Relaxed structures: Fm-3m RbH(110) on P21/c Ca3WO6(001)

4 cells of RbH(110) on 3 of Ca3WO6(001), with [001] along [010]; the film is strained by −1.8% and −2.5% in the plane and +1.1% along its normal. The learned potential PET-MAD placed the film on the substrate, for up to three pairs of terminations. DFT then relaxed up to 6 Å on each side of the interface, with the rest of the substrate held and the rest of the film rigid, and the same atoms of each slab alone.

The interface (45 Ca, 36 H, 90 O, 36 Rb and 15 W atoms), relaxed in r2SCAN+rVV10:
222
Lattice="0 5.8114 0 -16.5544 0 0 0 0 51.2" pbc="T T F"
O -15.882 5.48 6.803
O -10.364 5.48 6.803
O -4.846 5.48 6.803
Ca -13.874 0.311 7.144
Ca -8.356 0.311 7.144
Ca -2.838 0.311 7.144
O -14.165 2.595 7.125
O -8.647 2.595 7.125
O -3.129 2.595 7.125
Ca -16.302 3.37 7.168
Ca -10.784 3.37 7.168
Ca -5.266 3.37 7.168
O -12.785 4.553 8.419
O -7.267 4.553 8.419
O -1.749 4.553 8.419
O -11.997 1.985 8.602
O -6.479 1.985 8.602
O -0.961 1.985 8.602
Ca -16.481 0.022 8.931
Ca -10.963 0.022 8.931
Ca -5.445 0.022 8.931
W -13.625 2.909 8.925
W -8.107 2.909 8.925
W -2.589 2.909 8.925
O -15.255 3.881 9.308
O -9.737 3.881 9.308
O -4.219 3.881 9.308
O -14.523 1.234 9.408
O -9.005 1.234 9.408
O -3.487 1.234 9.408
O -13.078 3.202 10.753
O -7.56 3.202 10.753
O -2.042 3.202 10.753
Ca -16.372 2.562 10.879
Ca -10.854 2.562 10.879
Ca -5.335 2.562 10.879
Ca -13.797 5.456 10.978
Ca -8.279 5.456 10.978
Ca -2.761 5.456 10.978
O -11.591 0.319 11.138
O -6.073 0.319 11.138
O -0.554 0.319 11.138
O -15.56 4.208 12.355
O -10.042 4.208 12.355
O -4.524 4.208 12.355
O -14.908 1.016 12.517
O -9.39 1.016 12.517
O -3.872 1.016 12.517
W -16.481 0 12.922
W -10.963 0 12.922
W -5.445 0 12.922
Ca -13.722 2.906 12.922
Ca -8.204 2.906 12.922
Ca -2.686 2.906 12.922
O -12.536 4.796 13.326
O -7.018 4.796 13.326
O -1.5 4.796 13.326
O -11.884 1.604 13.488
O -6.365 1.604 13.488
O -0.847 1.604 13.488
O -15.853 5.5 14.716
O -10.335 5.5 14.716
O -4.817 5.5 14.716
Ca -13.642 0.348 14.865
Ca -8.123 0.348 14.865
Ca -2.605 0.348 14.865
Ca -11.068 3.253 14.962
Ca -5.549 3.253 14.962
Ca -0.031 3.253 14.962
O -14.374 2.595 15.11
O -8.856 2.595 15.11
O -3.338 2.595 15.11
O -12.825 4.51 16.339
O -7.307 4.51 16.339
O -1.789 4.51 16.339
O -12.173 1.89 16.501
O -6.655 1.89 16.501
O -1.137 1.89 16.501
Ca -16.505 0 16.905
Ca -10.987 0 16.905
Ca -5.469 0 16.905
W -13.746 2.906 16.905
W -8.228 2.906 16.905
W -2.71 2.906 16.905
O -15.319 3.922 17.309
O -9.801 3.922 17.309
O -4.283 3.922 17.309
O -14.667 1.302 17.472
O -9.149 1.302 17.472
O -3.631 1.302 17.472
O -13.118 3.217 18.7
O -7.6 3.217 18.7
O -2.082 3.217 18.7
Ca -16.425 2.558 18.849
Ca -10.907 2.558 18.849
Ca -5.389 2.558 18.849
Ca -13.851 5.464 18.945
Ca -8.333 5.464 18.945
Ca -2.815 5.464 18.945
O -11.64 0.311 19.094
O -6.122 0.311 19.094
O -0.604 0.311 19.094
O -15.609 4.208 20.322
O -10.091 4.208 20.322
O -4.573 4.208 20.322
O -14.941 0.992 20.471
O -9.442 1.012 20.451
O -3.934 1.021 20.462
Ca -13.8 2.884 20.822
Ca -8.236 2.882 20.829
Ca -2.712 2.893 20.848
W -16.529 0.014 20.919
W -10.994 0.015 20.892
W -5.467 0 20.897
O -12.554 4.734 21.327
O -7.051 4.742 21.298
O -11.973 1.583 21.422
O -6.45 1.585 21.431
O -0.873 1.622 21.446
O -1.54 4.801 21.359
O -15.886 5.547 22.712
O -10.378 5.564 22.689
O -4.911 5.558 22.709
Ca -8.081 0.248 22.798
Ca -13.624 0.267 22.812
O -9.111 2.428 22.946
Ca -11.221 3.34 22.892
Ca -2.64 0.352 23.007
O -14.605 2.486 22.971
O -3.346 2.643 22.967
Ca -5.573 3.243 22.96
Ca -0.246 3.344 22.986
O -12.33 1.845 24.291
O -6.885 1.796 24.301
O -12.762 4.408 24.401
O -7.294 4.357 24.404
O -1.746 4.501 24.43
O -1.251 1.894 24.52
W -13.933 2.909 24.601
W -8.472 2.882 24.584
W -2.871 2.976 24.8
Ca -5.559 0.079 25.037
Ca -10.973 0.174 25.023
O -9.848 4.022 25.006
Ca -16.47 0.157 25.075
O -15.28 4.048 25.081
O -4.377 3.975 25.087
O -3.72 1.39 25.322
O -14.507 1.593 25.723
O -9.055 1.627 25.769
H -2.445 3.196 26.607
Rb -5.98 2.853 27.137
H -11.339 0.083 27.224
Rb -16.372 2.909 27.329
Rb -11.146 3.006 27.304
H -5.94 5.769 27.302
H -0.165 5.808 27.34
Rb -2.876 0.735 27.745
Rb -13.829 0.195 28.338
Rb -8.814 0.201 28.498
H -13.683 3.079 29.015
H -8.757 3.092 29.074
H -4.902 2.314 29.665
H -0.948 2.232 29.818
Rb -5.263 5.219 29.948
Rb -0.681 5.154 30.018
Rb -11.241 2.98 31.4
H -11.178 0.08 31.478
Rb -15.153 2.596 31.62
Rb -7.284 2.636 31.619
H -2.979 5.418 31.587
Rb -2.969 2.506 31.747
H -15.301 5.541 31.774
H -7.146 5.584 31.762
H -13.296 2.743 33.763
H -9.158 2.743 33.763
H -5.019 2.743 33.763
H -0.88 2.743 33.763
Rb -13.296 5.648 33.763
Rb -9.158 5.648 33.763
Rb -5.019 5.648 33.763
Rb -0.88 5.648 33.763
Rb -15.366 2.743 35.894
Rb -11.227 2.743 35.894
Rb -7.088 2.743 35.894
Rb -2.95 2.743 35.894
H -15.366 5.648 35.894
H -11.227 5.648 35.894
H -7.088 5.648 35.894
H -2.95 5.648 35.894
H -13.296 2.743 38.025
H -9.158 2.743 38.025
H -5.019 2.743 38.025
H -0.88 2.743 38.025
Rb -13.296 5.648 38.025
Rb -9.158 5.648 38.025
Rb -5.019 5.648 38.025
Rb -0.88 5.648 38.025
H -15.365 5.644 40.093
H -11.227 5.644 40.093
H -7.088 5.644 40.093
H -2.949 5.644 40.093
Rb -15.382 2.741 40.162
Rb -11.244 2.741 40.162
Rb -7.105 2.741 40.162
Rb -2.966 2.741 40.162
Rb -13.287 5.654 42.264
Rb -9.148 5.654 42.264
Rb -5.01 5.654 42.264
Rb -0.871 5.654 42.264
H -13.306 2.742 42.378
H -9.167 2.742 42.378
H -5.028 2.742 42.378
H -0.89 2.742 42.378
H -15.363 5.646 44.218
H -11.225 5.646 44.218
H -7.086 5.646 44.218
H -2.948 5.646 44.218
Rb -15.367 2.741 44.39
Rb -11.229 2.741 44.39
Rb -7.09 2.741 44.39
Rb -2.951 2.741 44.39

The strained slab of Fm-3m RbH(110) alone (36 H and 36 Rb atoms), relaxed in r2SCAN+rVV10:
72
Lattice="0 5.8114 0 -16.5544 0 0 0 0 30.24" pbc="T T F"
Rb -7.107 2.791 6.638
Rb -2.97 2.786 6.634
Rb -15.38 2.761 6.653
Rb -11.257 2.757 6.653
H -15.378 5.656 6.829
H -11.247 5.651 6.811
H -7.103 5.699 6.814
H -2.971 5.688 6.808
H -9.177 2.776 8.636
H -5.034 2.776 8.64
H -0.907 2.775 8.635
H -13.318 2.762 8.655
Rb -13.302 5.679 8.779
Rb -9.166 5.693 8.761
Rb -5.03 5.682 8.766
Rb -0.909 5.687 8.76
Rb -15.402 2.782 10.848
Rb -11.249 2.787 10.852
Rb -7.113 2.781 10.856
Rb -2.967 2.78 10.856
H -15.386 5.682 10.932
H -11.236 5.691 10.932
H -7.103 5.68 10.931
H -2.966 5.678 10.935
H -13.315 2.784 12.979
H -9.176 2.784 12.979
H -5.037 2.784 12.979
H -0.899 2.784 12.979
Rb -13.315 5.69 12.979
Rb -9.176 5.69 12.979
Rb -5.037 5.69 12.979
Rb -0.899 5.69 12.979
Rb -15.384 2.784 15.109
Rb -11.245 2.784 15.109
Rb -7.107 2.784 15.109
Rb -2.968 2.784 15.109
H -15.384 5.69 15.109
H -11.245 5.69 15.109
H -7.107 5.69 15.109
H -2.968 5.69 15.109
H -13.315 2.784 17.24
H -9.176 2.784 17.24
H -5.037 2.784 17.24
H -0.899 2.784 17.24
Rb -13.315 5.69 17.24
Rb -9.176 5.69 17.24
Rb -5.037 5.69 17.24
Rb -0.899 5.69 17.24
H -15.384 5.686 19.309
H -11.245 5.686 19.309
H -7.106 5.686 19.309
H -2.968 5.686 19.309
Rb -15.401 2.783 19.378
Rb -11.262 2.783 19.378
Rb -7.123 2.783 19.378
Rb -2.985 2.783 19.378
Rb -13.305 5.696 21.479
Rb -9.167 5.696 21.479
Rb -5.028 5.696 21.479
Rb -0.889 5.696 21.479
H -13.324 2.783 21.593
H -9.185 2.783 21.593
H -5.047 2.783 21.593
H -0.908 2.783 21.593
H -15.382 5.688 23.434
H -11.243 5.688 23.434
H -7.105 5.688 23.434
H -2.966 5.688 23.434
Rb -15.386 2.783 23.606
Rb -11.247 2.783 23.606
Rb -7.108 2.783 23.606
Rb -2.97 2.783 23.606

The interface (45 Ca, 36 H, 90 O, 36 Rb and 15 W atoms), relaxed in r2SCAN+rVV10:
222
Lattice="0 5.8114 0 -16.5544 0 0 0 0 51.2" pbc="T T F"
O -15.606 4.418 6.612
O -10.088 4.418 6.612
O -4.57 4.418 6.612
O -14.919 1.131 7.142
O -9.401 1.131 7.142
O -3.882 1.131 7.142
Ca -13.762 3.073 7.182
Ca -8.244 3.073 7.182
Ca -2.726 3.073 7.182
W -16.267 5.799 7.581
W -10.748 5.799 7.581
W -5.23 5.799 7.581
O -11.954 1.487 7.775
O -6.436 1.487 7.775
O -0.918 1.487 7.775
O -12.36 4.713 7.887
O -6.842 4.713 7.887
O -1.324 4.713 7.887
Ca -13.49 0.414 9.242
Ca -7.972 0.414 9.242
Ca -2.453 0.414 9.242
Ca -11.102 3.156 9.301
Ca -5.584 3.156 9.301
Ca -0.066 3.156 9.301
O -15.659 5.412 9.252
O -10.141 5.412 9.252
O -4.623 5.412 9.252
O -14.311 2.666 9.486
O -8.793 2.666 9.486
O -3.275 2.666 9.486
O -12.756 4.499 10.781
O -7.238 4.499 10.781
O -1.72 4.499 10.781
O -12.152 1.844 10.862
O -6.634 1.844 10.862
O -1.116 1.844 10.862
W -13.715 2.919 11.296
W -8.197 2.919 11.296
W -2.679 2.919 11.296
Ca -16.463 5.791 11.37
Ca -10.945 5.791 11.37
Ca -5.427 5.791 11.37
O -15.27 3.922 11.718
O -9.752 3.922 11.718
O -4.234 3.922 11.718
O -14.618 1.302 11.88
O -9.1 1.302 11.88
O -3.582 1.302 11.88
O -13.069 3.217 13.108
O -7.551 3.217 13.108
O -2.033 3.217 13.108
Ca -16.376 2.558 13.257
Ca -10.858 2.558 13.257
Ca -5.34 2.558 13.257
Ca -13.802 5.464 13.353
Ca -8.284 5.464 13.353
Ca -2.766 5.464 13.353
O -11.591 0.311 13.502
O -6.073 0.311 13.502
O -0.555 0.311 13.502
O -15.56 4.208 14.731
O -10.042 4.208 14.731
O -4.524 4.208 14.731
O -14.908 1.016 14.893
O -9.39 1.016 14.893
O -3.872 1.016 14.893
W -16.481 0 15.297
W -10.963 0 15.297
W -5.445 0 15.297
Ca -13.722 2.906 15.297
Ca -8.204 2.906 15.297
Ca -2.686 2.906 15.297
O -12.536 4.796 15.701
O -7.018 4.796 15.701
O -1.5 4.796 15.701
O -11.884 1.604 15.863
O -6.365 1.604 15.863
O -0.847 1.604 15.863
O -15.853 5.5 17.092
O -10.335 5.5 17.092
O -4.817 5.5 17.092
Ca -13.642 0.348 17.24
Ca -8.123 0.348 17.24
Ca -2.605 0.348 17.24
Ca -11.068 3.253 17.337
Ca -5.549 3.253 17.337
Ca -0.031 3.253 17.337
O -14.374 2.595 17.485
O -8.856 2.595 17.485
O -3.338 2.595 17.485
O -12.825 4.51 18.714
O -7.307 4.51 18.714
O -1.789 4.51 18.714
O -12.173 1.89 18.876
O -6.655 1.89 18.876
O -1.137 1.89 18.876
Ca -16.505 0 19.28
Ca -10.987 0 19.28
Ca -5.469 0 19.28
W -13.746 2.906 19.28
W -8.228 2.906 19.28
W -2.71 2.906 19.28
O -15.319 3.922 19.685
O -9.801 3.922 19.685
O -4.283 3.922 19.685
O -14.667 1.302 19.847
O -9.149 1.302 19.847
O -3.631 1.302 19.847
O -13.12 3.221 21.066
O -7.6 3.215 21.07
O -2.077 3.22 21.073
Ca -16.429 2.556 21.212
Ca -10.912 2.552 21.197
Ca -5.386 2.56 21.214
Ca -8.322 5.446 21.294
Ca -13.863 5.46 21.314
Ca -2.836 5.455 21.322
O -11.665 0.31 21.42
O -6.136 0.319 21.458
O -0.598 0.303 21.482
O -10.136 4.17 22.714
O -4.601 4.188 22.718
O -9.445 0.971 22.821
O -3.938 1.016 22.84
O -15.666 4.159 22.773
O -14.964 0.992 22.894
W -11.04 0 23.213
W -5.522 0.015 23.265
Ca -13.743 2.926 23.259
Ca -8.251 2.9 23.295
Ca -2.722 2.922 23.309
W -0.033 5.801 23.288
O -12.662 4.842 23.571
O -7.099 4.808 23.653
O -1.613 4.849 23.671
O -11.927 1.624 23.756
O -6.426 1.602 23.854
O -0.882 1.612 23.861
Ca -13.83 0.454 24.923
Ca -8.36 0.386 25.05
O -10.528 5.502 25.019
O -4.902 5.505 25.031
Ca -2.784 0.469 25.114
Ca -16.316 3.198 25.134
Ca -10.966 3.261 25.1
Ca -5.394 3.282 25.1
O -15.947 5.49 25.088
O -8.957 2.491 25.378
O -3.379 2.558 25.414
O -14.244 2.55 25.46
H -0.159 3.128 27.412
H -5.716 3.417 27.415
H -11.277 3.471 27.427
H -8.167 5.762 27.351
H -2.577 0.173 27.477
Rb -11.033 0.595 27.538
Rb -5.414 0.581 27.529
Rb -16.398 0.258 27.747
Rb -8.397 2.868 27.877
Rb -2.848 3.176 27.938
Rb -13.96 3.169 28.125
H -13.709 0.297 28.797
H -6.034 1.238 30.212
H -10.326 1.295 30.158
Rb -10.665 4.146 30.197
Rb -6.121 4.125 30.179
Rb -12.545 1.008 31.928
Rb -8.278 1.088 32.033
H -8.322 3.993 31.954
Rb -16.498 0.879 32.068
Rb -4.076 1.065 32.141
H -0.039 3.771 32.056
H -4.138 3.971 32.103
H -12.457 3.891 32.194
H -14.489 0.975 34.158
H -10.35 0.975 34.158
H -6.212 0.975 34.158
H -2.073 0.975 34.158
Rb -14.489 3.881 34.158
Rb -10.35 3.881 34.158
Rb -6.212 3.881 34.158
Rb -2.073 3.881 34.158
Rb -12.419 0.975 36.289
Rb -8.281 0.975 36.289
Rb -4.142 0.975 36.289
Rb -0.004 0.975 36.289
H -12.419 3.881 36.289
H -8.281 3.881 36.289
H -4.142 3.881 36.289
H -0.004 3.881 36.289
H -14.489 0.975 38.42
H -10.35 0.975 38.42
H -6.212 0.975 38.42
H -2.073 0.975 38.42
Rb -14.489 3.881 38.42
Rb -10.35 3.881 38.42
Rb -6.212 3.881 38.42
Rb -2.073 3.881 38.42
H -12.419 3.877 40.488
H -8.28 3.877 40.488
H -4.142 3.877 40.488
H -0.003 3.877 40.488
Rb -12.436 0.974 40.557
Rb -8.297 0.974 40.557
Rb -4.159 0.974 40.557
Rb -0.02 0.974 40.557
Rb -14.479 3.887 42.659
Rb -10.341 3.887 42.659
Rb -6.202 3.887 42.659
Rb -2.063 3.887 42.659
H -14.498 0.974 42.772
H -10.36 0.974 42.772
H -6.221 0.974 42.772
H -2.082 0.974 42.772
H -12.417 3.878 44.613
H -8.279 3.878 44.613
H -4.14 3.878 44.613
H -0.002 3.878 44.613
Rb -12.421 0.974 44.785
Rb -8.283 0.974 44.785
Rb -4.144 0.974 44.785
Rb -0.005 0.974 44.785
